Relaxed surfaces of Al2ZnGeN4 (I-4)

Miller indices refer to the conventional cell with roughly a = 4.5 Å, c = 8.8 Å. A slab's termination, or an adsorbate's site, needn't be the most stable one. Unless it was free, the lattice is the bulk crystal's, which may come from another functional.

A (102) slab (14 Al, 7 Ge, 28 N and 7 Zn atoms), relaxed in r2SCAN with the first 24 atoms held:
56
Lattice="4.4189 0 0 0 12.5282 0 0 0 23.5043" pbc="T T F"
N 1.051 4.74 10.102
Zn 0 0.03 10.193
N 1.178 1.673 10.195
Al 0 3.162 10.193
Al 0 6.294 10.193
Ge 0 9.426 10.193
N 1.158 10.901 10.206
N 1.031 7.862 10.27
N 3.261 9.446 11.668
N 3.241 0.039 11.836
Ge 2.209 1.603 11.759
N 3.367 3.078 11.772
Zn 2.209 4.735 11.759
N 3.388 6.378 11.761
Al 2.209 7.867 11.759
Al 2.209 10.999 11.759
N 1.051 1.623 13.234
Al 0 0.045 13.325
Al 0 3.177 13.325
Ge 0 6.309 13.325
N 1.158 7.784 13.338
Zn 0 9.441 13.325
N 1.178 11.084 13.327
N 1.031 4.745 13.402
N 0.936 7.87 6.903
N 1.076 1.503 7.096
N 1.207 4.801 7.053
N 1.041 10.98 7.137
Zn 0.182 3.2 7.189
Al 0.211 6.293 7.235
Al 0.16 9.395 7.24
Ge 0.2 0.011 7.347
N 3.212 0.028 8.524
Zn 2.185 7.842 8.499
Al 2.204 1.624 8.58
Ge 2.209 4.72 8.582
N 3.353 6.204 8.619
N 3.363 9.505 8.628
Al 2.215 10.965 8.618
N 3.246 3.156 8.683
N 3.264 6.319 14.816
N 3.352 3.243 14.9
Al 2.221 4.774 14.923
Ge 2.208 11.003 14.911
N 3.336 12.497 14.908
Zn 2.199 1.618 14.957
Al 2.191 7.858 14.971
N 3.222 9.46 14.988
Ge 0.225 3.197 16.239
Al 0.193 9.434 16.231
Al 0.154 0.049 16.263
Zn 0.206 6.319 16.348
N 1.115 7.959 16.445
N 1.061 11.038 16.372
N 1.177 4.652 16.477
N 0.915 1.614 16.602

A (100) slab (10 Al, 5 Ge, 20 N and 5 Zn atoms), relaxed in r2SCAN:
40
Lattice="4.4189 0 0 0 8.8798 0 0 0 24.8805" pbc="T T F"
N 1.601 0.46 7.181
N 2.721 8.286 7.188
Zn 0.363 4.877 8.038
Ge 2.015 6.701 7.966
Al 4.377 8.802 7.972
Al 2.077 1.869 8.211
N 3.535 1.23 9.076
N 1.183 3.28 9.074
N 3.267 5.621 9.106
N 0.906 7.681 9.163
Ge 0.03 2.276 10.242
Al 2.255 4.454 10.155
Zn 2.184 8.822 10.204
Al 4.361 6.642 10.28
N 3.263 3.305 11.241
N 1.19 5.569 11.264
N 1.052 1.207 11.387
N 3.346 7.719 11.441
Al 0 0.024 12.44
Al 2.209 2.257 12.44
Zn 0 4.452 12.44
Ge 2.209 6.633 12.44
N 1.073 7.719 13.439
N 3.366 1.207 13.493
N 1.156 3.305 13.639
N 3.229 5.569 13.616
Ge 4.388 2.276 14.638
Al 0.058 6.642 14.601
Al 2.164 4.454 14.726
Zn 2.234 8.822 14.676
N 3.513 7.681 15.717
N 0.884 1.23 15.805
N 3.236 3.28 15.807
N 1.152 5.621 15.774
Al 2.342 1.869 16.669
Zn 4.055 4.877 16.842
Ge 2.404 6.701 16.915
Al 0.042 8.802 16.908
N 2.818 0.46 17.699
N 1.698 8.286 17.693

A (110) slab (8 Al, 4 Ge, 16 N and 4 Zn atoms), relaxed in r2SCAN with the first 16 atoms held:
32
Lattice="5.4292 0 0 -1.8326 5.1105 0 0 0 24.9799" pbc="T T F"
Al 0 0 10.109
N 1.801 0.534 10.123
Zn 1.798 2.555 10.109
N 3.702 3.235 10.095
N 4.468 0.659 11.582
Ge 2.715 0 11.671
Al -0.916 2.555 11.671
N 0.853 3.238 11.761
Zn 0 0 13.233
N 1.904 0.68 13.219
Al 1.798 2.555 13.233
N 3.599 3.089 13.248
N 0.837 3.214 14.706
Al 2.715 0 14.796
Ge -0.916 2.555 14.796
N 4.484 0.682 14.885
N 1.83 0.698 7.031
N 3.547 3.135 7.05
Zn -1.681 5.012 7.114
Al 1.92 2.44 7.191
N 0.808 3.232 8.433
Al 2.706 0.007 8.477
Ge 4.495 2.556 8.491
N 4.471 0.687 8.633
N 1.787 0.56 16.385
Zn 1.796 2.565 16.401
N 3.685 3.239 16.372
Al 3.594 5.108 16.384
Al -0.755 2.459 17.732
Ge 0.986 5.011 17.801
N 4.463 0.663 17.885
N 0.812 3.263 18.112

A (112) slab (16 Al, 8 Ge, 32 N and 8 Zn atoms), relaxed in r2SCAN with the first 24 atoms held:
64
Lattice="5.4292 0 0 0 12.4984 0 0 0 24.1843" pbc="T T F"
Zn 3.631 0 11.421
Ge 0.916 1.562 11.421
Al 3.631 3.125 11.421
Al 0.916 4.687 11.421
Zn 3.631 6.249 11.421
Ge 0.916 7.812 11.421
Al 3.631 9.374 11.421
Al 0.916 10.936 11.421
N 1.83 3.11 11.955
N 1.83 9.36 11.955
N 1.727 0.014 12.101
N 4.592 1.652 12.081
N 4.576 4.597 12.104
N 1.727 6.263 12.101
N 4.592 7.901 12.081
N 4.576 10.847 12.104
Al 1.833 0 13.977
Al 4.547 1.562 13.977
Zn 1.833 3.125 13.977
Ge 4.547 4.687 13.977
Al 1.833 6.249 13.977
Al 4.547 7.812 13.977
Zn 1.833 9.374 13.977
Ge 4.547 10.936 13.977
N 0.878 0.506 6.958
N 1.803 1.176 6.966
N 1.829 6.245 7.666
Ge 2.653 10.772 8.481
Ge 2.649 4.938 8.742
Al 0.289 6.225 8.825
Al 2.687 7.59 8.823
Al 2.668 1.543 8.931
Al 5.424 12.47 8.98
Zn 5.381 3.15 9.108
Zn 5.384 9.367 9.121
N 3.619 0.002 9.228
N 3.467 3.182 9.298
N 3.896 6.209 9.359
N 3.486 9.263 9.446
N 0.93 11.009 9.514
N 0.911 1.482 9.558
N 0.98 4.674 9.601
N 0.966 7.777 9.6
N 0.02 6.239 14.493
N 0.049 12.477 14.513
N 2.775 1.467 14.579
N 5.341 3.122 14.641
N 2.794 4.783 14.633
N 2.786 7.735 14.605
N 2.795 11.022 14.635
N 5.367 9.403 14.66
Ge 2.657 1.444 16.546
Al 5.198 3.323 16.534
Al 2.48 4.422 16.485
Al 5.307 9.042 16.496
Al 3.214 11.014 16.476
Zn 0.141 0.529 16.6
Ge 2.782 7.813 16.566
Zn 0.132 6.277 16.66
N 3.487 3.023 17.03
N 3.753 0.079 17.136
N 0.841 4.591 17.134
N 1.069 7.925 17.144
N 3.648 9.395 17.087

A (110) slab (16 Al, 8 Ge, 32 N and 8 Zn atoms), relaxed in r2SCAN:
64
Lattice="6.2492 0 0 0 8.8798 0 0 0 26.4668" pbc="T T F"
N 1.666 7.811 7.017
Zn 0.018 8.533 6.973
N 4.585 7.854 7.111
Al 3.097 8.758 7.145
N 3.126 1.548 8.037
Al 1.565 6.536 8.331
N 6.23 5.585 8.415
Ge 4.685 6.539 8.391
N 0.025 1.287 8.521
N 3.139 5.569 8.591
Ge 1.587 2.173 8.743
Al 4.701 2.222 8.715
Zn 6.237 4.528 10.019
N 1.663 3.304 10.136
Al 3.137 4.511 10.06
N 1.474 7.716 10.086
N 4.776 7.721 10.082
Al 6.242 8.834 10.071
N 4.587 3.298 10.169
Zn 3.135 8.719 10.241
N 6.237 1.173 11.537
N 3.11 5.61 11.594
Ge 1.555 6.663 11.634
Al 4.696 6.664 11.641
N 3.136 1.174 11.744
Al 1.554 2.226 11.715
Ge 4.694 2.228 11.703
N 0.016 5.605 11.764
Zn 0.003 0.011 13.224
Al 3.121 0.003 13.245
N 4.776 3.28 13.234
Al 0.003 4.442 13.222
Zn 3.122 4.451 13.243
N 1.651 7.72 13.202
N 4.598 7.72 13.233
N 1.474 3.28 13.265
N 3.109 1.165 14.703
N 6.238 5.614 14.723
Ge 1.569 2.223 14.833
Al 4.678 2.224 14.826
Al 1.57 6.666 14.752
Ge 4.68 6.668 14.764
N 0.015 1.17 14.873
N 3.136 5.613 14.93
Zn 6.239 4.279 16.226
N 1.461 7.744 16.331
N 4.786 7.738 16.298
Zn 3.137 0.088 16.448
Al 6.237 0.071 16.407
N 1.651 3.276 16.38
N 4.598 3.281 16.385
Al 3.132 4.394 16.396
Ge 1.538 6.613 17.724
Al 4.673 6.662 17.752
N 6.235 1.129 17.875
N 3.1 5.727 17.946
N 3.144 1.145 18.052
Al 1.56 2.097 18.136
Ge 4.689 2.099 18.076
N 6.248 5.988 18.429
Al 0.028 4.318 19.322
N 1.459 3.371 19.45
N 4.788 3.414 19.356
Zn 3.107 4.093 19.494
